Relaxed surfaces of TiO (C2/m)

Miller indices refer to the conventional cell with roughly a = 9.3 Å, b = 4.1 Å, c = 5.9 Å, beta = 107.5°. A slab's termination, or an adsorbate's site, needn't be the most stable one. Unless it was free, the lattice is the bulk crystal's, which may come from another functional.

A (130) slab (40 O and 40 Ti atoms, net moment 0.3 μB), relaxed in r2SCAN with the first 29 atoms held:
80
Lattice="5.8487 0 0 1.6325 13.4572 0 0 0 25.5821" pbc="T T F"
O 1.603 7.208 10.951
O 4.418 7.235 10.955
Ti 3.037 8.761 11.192
O 1.656 10.287 11.429
O 4.471 10.313 11.433
Ti 6.048 11.754 11.656
Ti 3.042 11.877 11.676
O 4.556 13.141 11.872
Ti 4.437 0.948 12.068
Ti 1.432 1.071 12.088
O 3.008 2.512 12.311
O 5.823 2.538 12.315
Ti 4.442 4.064 12.552
O 3.061 5.59 12.789
O 5.876 5.617 12.793
Ti 1.604 7.057 13.016
Ti 4.447 7.18 13.036
O 5.961 8.445 13.232
Ti 1.626 9.709 13.428
Ti 4.469 9.832 13.448
O 3.012 11.299 13.675
O 6.045 11.273 13.671
Ti 1.631 12.825 13.912
O 4.466 0.894 14.149
O 1.432 0.92 14.153
Ti 3.008 2.361 14.376
Ti 5.852 2.484 14.396
O 1.517 3.748 14.592
Ti 3.031 5.012 14.788
O 1.617 11.293 7.326
O 2.918 0.39 7.539
Ti 3.108 12.427 7.718
Ti 5.99 12.413 7.743
Ti 4.443 1.625 8.063
Ti 1.488 1.774 8.11
O 5.814 3.122 8.205
O 3.061 3.157 8.212
Ti 4.434 4.652 8.583
O 5.786 6.229 8.665
O 3.033 6.262 8.679
O 5.963 9.019 8.946
Ti 1.506 7.475 9.025
Ti 4.404 7.743 9.002
Ti 1.695 10.285 9.197
Ti 4.567 10.463 9.385
O 3.037 11.922 9.621
O 6.099 11.907 9.623
Ti 0.018 0.023 9.84
O 1.473 1.538 10.064
O 4.45 1.51 10.077
Ti 3.021 3.018 10.288
Ti 5.869 3.097 10.294
O 1.517 4.374 10.524
Ti 3.027 5.652 10.697
Ti 5.86 5.74 10.712
Ti 5.858 5.113 14.8
O 1.575 6.574 15.005
O 4.437 6.614 15.032
Ti 3.04 8.098 15.262
O 1.661 9.602 15.496
O 4.516 9.636 15.499
Ti 6.069 11.132 15.757
Ti 3.106 11.227 15.784
O 4.587 12.551 16.06
Ti 4.523 0.391 16.229
Ti 1.381 0.539 16.222
O 5.818 2.046 16.287
O 3.057 1.824 16.383
Ti 4.419 3.46 16.496
O 3.034 4.988 16.914
O 5.77 4.972 16.899
Ti 1.513 6.232 16.926
Ti 4.383 6.518 17.056
Ti 1.718 8.912 17.415
Ti 4.564 9.175 17.393
O 5.981 7.672 17.508
O 5.842 0.15 17.716
O 3.085 10.428 17.789
O 6.115 10.445 17.776
Ti 1.662 11.785 17.87

A (001) slab (40 O and 40 Ti atoms), relaxed in r2SCAN:
80
Lattice="8.2559 0 0 -4.131 9.3007 0 0 0 25.8502" pbc="T T F"
O -0.004 3.981 7.6
O 4.124 3.981 7.6
O -0.002 1.029 8.283
O 4.126 1.029 8.283
Ti -0.002 5.681 8.311
Ti 4.126 5.681 8.311
O -2.068 5.835 8.337
O 2.06 5.835 8.337
Ti 2.062 0.993 8.408
Ti 6.19 0.993 8.408
Ti -0.002 2.914 9.038
Ti 4.126 2.914 9.038
O 2.061 2.827 9.27
O 6.189 2.827 9.27
O -0.003 7.473 9.251
O 4.125 7.473 9.251
Ti -2.068 7.639 9.279
Ti 2.059 7.639 9.279
Ti -2.067 4.696 10.136
Ti 2.061 4.696 10.136
Ti -0.001 0.033 10.151
Ti 4.126 0.033 10.151
Ti 2.062 1.652 11.04
Ti 6.19 1.652 11.04
O -0.002 1.939 10.99
O 4.126 1.939 10.99
Ti -0.002 6.28 11.066
Ti 4.126 6.28 11.066
O -2.066 6.553 11.059
O 2.062 6.553 11.059
O 2.062 3.586 11.95
O 6.19 3.586 11.95
Ti -0.002 3.751 11.967
Ti 4.126 3.751 11.967
O -0.004 8.236 11.968
O 4.124 8.236 11.968
Ti -2.068 8.418 11.963
Ti 2.06 8.418 11.963
O 2.061 0.901 12.914
O 6.189 0.901 12.914
O -0.001 5.517 12.936
O 4.127 5.517 12.936
Ti 2.062 2.667 13.883
Ti 6.189 2.667 13.883
O -0.002 2.832 13.9
O 4.126 2.832 13.9
Ti -0.003 7.301 13.887
Ti 4.125 7.301 13.887
O -2.067 7.483 13.882
O 2.061 7.483 13.882
Ti 2.062 0.138 14.785
Ti 6.19 0.138 14.785
Ti -0.002 4.766 14.81
Ti 4.126 4.766 14.81
O -0.006 9.166 14.792
O 4.122 9.166 14.792
O 2.062 4.48 14.861
O 6.19 4.48 14.861
Ti -0.001 1.722 15.714
Ti 4.127 1.722 15.714
Ti -2.067 6.385 15.7
Ti 2.061 6.385 15.7
O -0.001 3.591 16.58
O 4.127 3.591 16.58
Ti -0.003 8.08 16.571
Ti 4.125 8.08 16.571
O -2.068 8.246 16.599
O 2.06 8.246 16.599
Ti 2.062 3.505 16.813
Ti 6.19 3.505 16.812
Ti -0.002 5.425 17.442
Ti 4.125 5.425 17.442
O 0 0.583 17.513
O 4.128 0.583 17.513
Ti 2.062 0.737 17.539
Ti 6.19 0.737 17.539
O -2.067 5.389 17.567
O 2.061 5.389 17.567
O 2.064 2.437 18.25
O 6.192 2.437 18.25

A (130) slab (40 O and 40 Ti atoms, net moment 0.5 μB), relaxed in r2SCAN with the first 30 atoms held:
80
Lattice="5.8487 0 0 1.6325 13.4572 0 0 0 25.341" pbc="T T F"
Ti 3.032 5.645 10.708
Ti 5.876 5.768 10.728
O 1.603 7.208 10.951
O 4.418 7.235 10.955
Ti 3.037 8.761 11.192
O 1.656 10.287 11.429
O 4.471 10.313 11.433
Ti 6.048 11.754 11.656
Ti 3.042 11.877 11.676
O 4.556 13.141 11.872
Ti 4.437 0.948 12.068
Ti 1.432 1.071 12.088
O 3.008 2.512 12.311
O 5.823 2.538 12.315
Ti 4.442 4.064 12.552
O 3.061 5.59 12.789
O 5.876 5.617 12.793
Ti 1.604 7.057 13.016
Ti 4.447 7.18 13.036
O 5.961 8.445 13.232
Ti 1.626 9.709 13.428
Ti 4.469 9.832 13.448
O 3.012 11.299 13.675
O 6.045 11.273 13.671
Ti 1.631 12.825 13.912
O 4.466 0.894 14.149
O 1.432 0.92 14.153
Ti 3.008 2.361 14.376
Ti 5.852 2.484 14.396
O 1.517 3.748 14.592
O 1.627 11.297 7.334
O 2.917 0.43 7.546
O 4.505 11.168 7.518
Ti 6.001 12.412 7.7
Ti 3.059 12.522 7.685
Ti 4.452 1.622 8.067
Ti 1.472 1.791 8.131
O 3.063 3.15 8.224
O 5.812 3.125 8.2
Ti 4.442 4.661 8.597
O 5.817 6.228 8.672
O 3.057 6.259 8.679
Ti 1.535 7.477 9.026
Ti 4.436 7.726 9.014
O 5.975 9 8.975
Ti 1.636 10.307 9.238
Ti 4.499 10.445 9.316
O 3.023 11.933 9.608
O 6.062 11.913 9.61
Ti 0.004 0.02 9.849
O 1.464 1.542 10.073
O 4.444 1.51 10.075
Ti 3.021 3.026 10.295
Ti 5.862 3.108 10.301
O 1.516 4.378 10.529
Ti 3.011 5.028 14.804
Ti 5.853 5.11 14.811
O 1.563 6.587 15.015
O 4.431 6.622 15.034
Ti 3.032 8.113 15.277
O 1.641 9.622 15.5
O 4.472 9.674 15.509
Ti 6.044 11.149 15.758
Ti 3.039 11.27 15.825
O 4.563 12.566 15.986
Ti 1.506 0.609 16.128
Ti 4.485 0.37 16.194
O 3.077 1.878 16.433
O 5.834 1.914 16.364
Ti 4.437 3.445 16.503
O 3.038 5.001 16.913
O 5.776 4.985 16.899
Ti 1.518 6.268 16.94
Ti 4.384 6.533 17.059
Ti 1.682 8.972 17.426
Ti 4.521 9.214 17.407
O 5.962 7.708 17.527
O 3.043 10.5 17.799
O 6.08 10.511 17.765
Ti 1.584 11.859 17.898

A (001) slab (20 O and 20 Ti atoms), relaxed in r2SCAN with the first 14 atoms held:
40
Lattice="5.0884 0 0 -1.7372 7.5451 0 0 0 24.9044" pbc="T T F"
O 3.361 0.766 10.987
O -0.052 4.539 10.987
Ti 4.422 2.554 11.095
Ti 1.009 6.327 11.095
Ti 1.665 1.519 11.928
Ti 3.341 5.292 11.928
O 2.648 3.34 11.979
O -0.765 7.113 11.979
O 0.029 2.244 12.925
O 1.705 6.016 12.925
O 2.499 1.147 13.871
Ti 3.482 2.969 13.923
O -0.913 4.92 13.871
Ti 0.069 6.741 13.923
O 1.466 1.606 7.601
O 3.142 5.379 7.601
O 4.08 0.447 8.347
Ti -0.088 2.297 8.279
O 0.667 4.219 8.347
Ti 1.587 6.069 8.279
Ti 2.374 1.203 9.096
Ti -1.039 4.976 9.096
O 3.383 3.013 9.284
O -0.03 6.786 9.284
Ti 5.067 0.009 10.149
Ti 1.654 3.782 10.149
Ti 0.73 1.932 14.793
O 1.766 3.731 14.775
Ti 2.406 5.705 14.793
O -1.647 7.504 14.775
Ti 3.473 0.718 15.71
Ti 0.06 4.491 15.71
O 1.793 1.462 16.63
Ti 2.668 3.33 16.615
O 3.469 5.234 16.63
Ti -0.745 7.103 16.615
Ti 0.088 2.219 17.394
Ti 1.764 5.992 17.394
O 4.421 0.295 17.557
O 1.009 4.068 17.557

A (110) slab (40 O and 40 Ti atoms, net moment 0.1 μB), relaxed in r2SCAN:
80
Lattice="5.0884 0 0 1.8548 11.2416 0 0 0 29.6676" pbc="T T F"
Ti 5.546 10.924 7.476
O 4.543 1.29 8.024
O 1.955 9.809 8.035
O 3.846 4.212 8.104
O 2.812 6.998 8.115
Ti 1.2 0.232 8.646
Ti 4.339 5.938 8.711
Ti 3.523 8.734 8.68
Ti 5.196 3.05 8.752
O 1.842 2.073 9.138
O 5.205 7.703 9.13
Ti 2.492 3.866 9.709
Ti 1.743 6.597 9.726
Ti 5.907 9.516 9.707
Ti 3.46 1.006 9.826
O 2.608 8.52 10.435
O 4.277 2.888 10.474
O 3.491 5.596 10.469
O 1.885 11.219 10.464
Ti 5.248 4.664 11.118
Ti 3.603 10.297 11.105
O 1.876 3.708 11.72
O 1.09 6.436 11.725
O 5.319 9.335 11.732
O 2.705 0.817 11.762
Ti 3.546 2.684 12.387
Ti 2.855 5.46 12.415
Ti 1.92 8.307 12.361
Ti 6.335 11.076 12.42
O 5.185 1.612 12.971
O 3.566 7.229 12.952
Ti 0.8 3.392 13.507
Ti 4.264 8.998 13.501
Ti 1.728 0.531 13.56
Ti 5.206 6.153 13.557
O 2.569 2.41 14.174
O 1.811 5.131 14.185
O 6.038 8.024 14.168
O 5.275 10.737 14.181
Ti 3.535 4.187 14.839
Ti 1.915 9.795 14.829
O 1.026 0.33 15.494
O 5.263 3.245 15.486
O 4.5 5.958 15.499
O 3.639 8.851 15.483
Ti 1.866 2.209 16.107
Ti 5.332 7.829 16.11
Ti 1.186 4.984 16.166
Ti 4.65 10.59 16.161
O 3.498 1.129 16.697
O 1.883 6.752 16.716
Ti 4.203 2.906 17.248
Ti 0.049 0.056 17.28
Ti 3.53 5.675 17.307
Ti 2.595 8.521 17.253
O 0.889 1.924 17.906
O 5.219 4.647 17.935
O 4.36 7.546 17.943
O 3.573 10.274 17.947
Ti 5.29 9.318 18.549
Ti 1.847 3.685 18.562
O 3.565 2.763 19.203
O 2.842 5.462 19.233
O 1.959 8.386 19.198
O 6.261 11.093 19.194
Ti 5.223 1.734 19.842
Ti 3.707 7.385 19.941
Ti 4.631 4.466 19.96
Ti 2.958 10.116 19.958
O 1.753 0.667 20.529
O 5.333 6.279 20.537
Ti 5.342 10.932 20.915
Ti 2.395 2.509 21.022
Ti 1.927 5.248 20.988
Ti 6.199 8.044 20.956
O 4.14 1.45 21.644
O 3.494 4.173 21.633
O 2.637 6.984 21.552
O 6.692 9.77 21.564
Ti 4.992 3.058 22.192

A (110) slab (20 O and 20 Ti atoms, net moment 0.1 μB), relaxed in r2SCAN with the first 17 atoms held:
40
Lattice="5.0884 0 0 -1.6168 5.6208 0 0 0 29.0157" pbc="T T F"
O 1.848 3.72 11.744
O 2.709 0.812 11.755
Ti 3.544 2.692 12.371
Ti 2.867 5.456 12.422
O 0.091 1.61 12.963
Ti 0.787 3.386 13.503
Ti 1.727 0.529 13.555
O 2.561 2.409 14.171
O 1.806 5.121 14.182
Ti 3.533 4.181 14.834
O 1.034 0.332 15.497
O 0.172 3.24 15.486
Ti 1.868 2.212 16.113
Ti 1.191 4.976 16.164
O 3.504 1.13 16.705
Ti 4.2 2.906 17.245
Ti 0.051 0.049 17.297
Ti 2.058 5.274 7.491
O 4.509 1.286 8.001
O 3.58 4.166 8.041
Ti 1.168 0.237 8.655
Ti 0.08 3.09 8.669
O 1.777 2.067 9.207
Ti 2.442 3.889 9.714
Ti 3.437 1.004 9.812
O 4.248 2.906 10.431
O -1.594 5.595 10.46
Ti 0.132 4.671 11.098
O 0.887 1.921 17.93
O 0.113 4.651 17.952
Ti 1.827 3.687 18.548
O 3.586 2.761 19.207
O 2.807 5.472 19.204
Ti 0.222 1.736 19.908
Ti -0.51 4.5 19.967
O 1.797 0.636 20.617
Ti 2.663 2.418 20.945
Ti 1.913 5.257 20.928
O 4.21 1.358 21.494
O 3.249 4.101 21.586

A (13-2) slab (50 O and 50 Ti atoms, net moment 2.6 μB), relaxed in r2SCAN with the first 35 atoms held:
100
Lattice="6.6065 0 0 -1.1627 13.0092 0 0 0 27.1318" pbc="T T F"
Ti 3.408 1.142 11.703
Ti 5.224 3.118 11.708
Ti 2.798 7.505 11.667
Ti 4.613 9.481 11.672
Ti 0.126 11.816 11.688
O 1.397 0.788 12.284
O 5.24 5.101 12.336
O 0.76 7.379 12.331
O 2.737 9.449 12.31
O 4.714 11.52 12.29
Ti 1.413 2.771 12.912
Ti 3.228 4.747 12.918
Ti 5.348 7.082 12.933
Ti 0.861 9.417 12.948
Ti 2.677 11.393 12.954
O 3.329 6.786 13.535
O 5.456 9.064 13.529
O 3.855 0.367 13.582
O 5.981 2.645 13.576
O 1.352 4.715 13.556
Ti 1.843 0.013 14.163
Ti 3.963 2.348 14.178
Ti 6.082 4.683 14.194
Ti 1.292 6.659 14.199
Ti 5.472 11.047 14.158
O 1.945 2.052 14.78
O 4.071 4.33 14.775
O 1.308 8.642 14.827
O 3.434 10.92 14.821
O 5.411 12.99 14.801
Ti -0.093 1.925 15.444
Ti 4.087 6.312 15.403
Ti -0.704 8.289 15.408
Ti 1.415 10.623 15.423
Ti 3.535 12.958 15.439
O 1.837 0.461 7.424
O 5.197 11.174 7.448
Ti 1.993 2.298 8.03
Ti 3.445 10.796 8.029
Ti 6.59 0.073 8.069
Ti 3.959 4.453 8.115
Ti 1.355 8.779 8.144
O 0.044 2.079 8.536
O 1.453 10.725 8.453
O 3.937 6.324 8.571
O -0.564 8.56 8.584
O 3.407 12.73 8.606
Ti 4.131 8.247 9.126
Ti -0.455 10.619 9.137
Ti 1.366 12.664 9.114
Ti 1.957 5.96 9.153
Ti 0.066 3.926 9.259
O 0.052 5.908 9.741
O 2.063 8 9.804
O 4.138 10.248 9.816
O 2.596 1.591 9.851
O 4.654 3.82 9.855
Ti 0.555 1.253 10.425
Ti 4.138 12.266 10.449
Ti 2.645 3.571 10.458
Ti 4.779 5.884 10.455
Ti 0.034 7.844 10.456
O 2.762 5.546 11.044
O 5.289 1.184 11.103
O 0.64 3.285 11.073
O 0.015 9.842 11.072
O 2.119 12.122 11.069
O 2.064 6.152 16.042
O 4.029 8.249 16.013
O -0.582 10.318 16.037
O 1.528 12.601 16.039
O -0.064 3.888 16.068
Ti 4.524 3.531 16.645
Ti 2.651 1.587 16.66
Ti 0.057 5.86 16.672
Ti 2.164 8.188 16.675
Ti 4.01 10.182 16.66
O 0.631 1.416 17.306
O 4.658 5.594 17.252
O 0.131 7.839 17.284
O 4.009 12.198 17.295
O 2.638 3.522 17.355
Ti 0.737 3.444 17.947
Ti 2.644 5.509 17.859
Ti 5.181 1.185 17.998
Ti 0.174 9.781 18.004
Ti 1.994 11.822 17.974
O 3.269 0.872 18.528
O 5.355 3.119 18.525
O 4.749 9.722 18.498
O 2.629 7.362 18.557
O 0.086 11.721 18.656
Ti 1.349 0.652 18.971
Ti 5.299 5.001 19.024
Ti 0.651 7.108 19.122
Ti 2.741 9.347 19.052
Ti 4.698 11.658 19.081
O 0.9 8.998 19.653
O 2.953 11.264 19.66
O 5.931 6.33 20.107

A (312) slab (40 O and 40 Ti atoms, net moment 0.6 μB), relaxed in r2SCAN with the first 29 atoms held:
80
Lattice="7.7425 0 0 2.2015 8.468 0 0 0 27.8004" pbc="T T F"
O 7.103 0.572 11.619
O 4.368 4.905 11.578
Ti 5.502 6.602 11.933
O 1.699 4.163 12.247
O 6.636 8.299 12.289
Ti 5.549 1.567 12.558
Ti 2.864 5.914 12.604
O 6.622 3.301 12.749
Ti 2.638 0.688 12.895
Ti 7.696 5.035 12.941
O 8.81 6.771 13.21
O 3.803 2.439 13.252
Ti 0 0 13.565
O 1.134 1.697 13.921
O 6.141 6.029 13.879
Ti 2.248 3.433 14.19
Ti 7.306 7.78 14.236
O 3.322 5.167 14.382
Ti 7.081 2.554 14.527
Ti 4.395 6.901 14.573
O 3.308 0.169 14.842
O 8.245 4.305 14.884
Ti 4.442 1.866 15.198
O 2.841 7.896 15.512
O 5.576 3.563 15.553
Ti 6.69 5.299 15.822
Ti 1.804 1.178 15.868
O 7.764 7.033 16.014
Ti 3.78 4.421 16.16
O 5.92 7.17 7.441
Ti 2.035 4.773 7.684
Ti 4.8 0.256 7.795
O 3.215 6.253 7.841
Ti 7.065 3.53 8.067
O 3.196 1.205 8.271
Ti 4.296 7.801 8.275
O 8.105 5.32 8.382
Ti 4.395 2.814 8.781
O 0.593 0.46 8.973
O 5.493 4.568 8.991
Ti 1.733 2.223 9.21
Ti 6.605 6.3 9.198
O 7.768 8.007 9.404
Ti 3.685 5.392 9.614
Ti 6.653 1.281 9.698
O 7.706 3.008 10.009
O 4.875 7.178 10.033
Ti 8.811 4.726 10.313
O 5.009 2.248 10.627
O 2.206 6.446 10.67
Ti 6.153 4.006 10.946
Ti 3.304 8.232 10.913
O 2.167 1.455 11.088
Ti 8.143 7.291 11.242
Ti 3.251 3.156 11.32
Ti 6.625 0.258 16.21
O 7.737 2.02 16.475
O 4.922 6.198 16.48
Ti 1.132 3.735 16.805
O 5.104 1.305 17.147
O 2.238 5.44 17.16
Ti 6.285 3.109 17.536
Ti 3.332 7.156 17.453
O 2.202 0.456 17.697
Ti 3.338 2.14 17.903
Ti 8.107 6.2 17.942
O 4.466 3.887 18.128
O 9.308 8.007 18.182
Ti 5.518 5.68 18.31
O 1.851 3.17 18.714
O 6.657 7.24 18.9
Ti 5.674 0.783 19.048
Ti 2.949 4.956 19.013
O 6.759 2.325 19.372
Ti 4.975 8.204 19.412
Ti 7.966 3.822 19.455
O 3.99 1.295 19.667
O 8.939 5.585 19.86
Ti 2.192 7.322 19.962
O 3.647 8.198 20.677
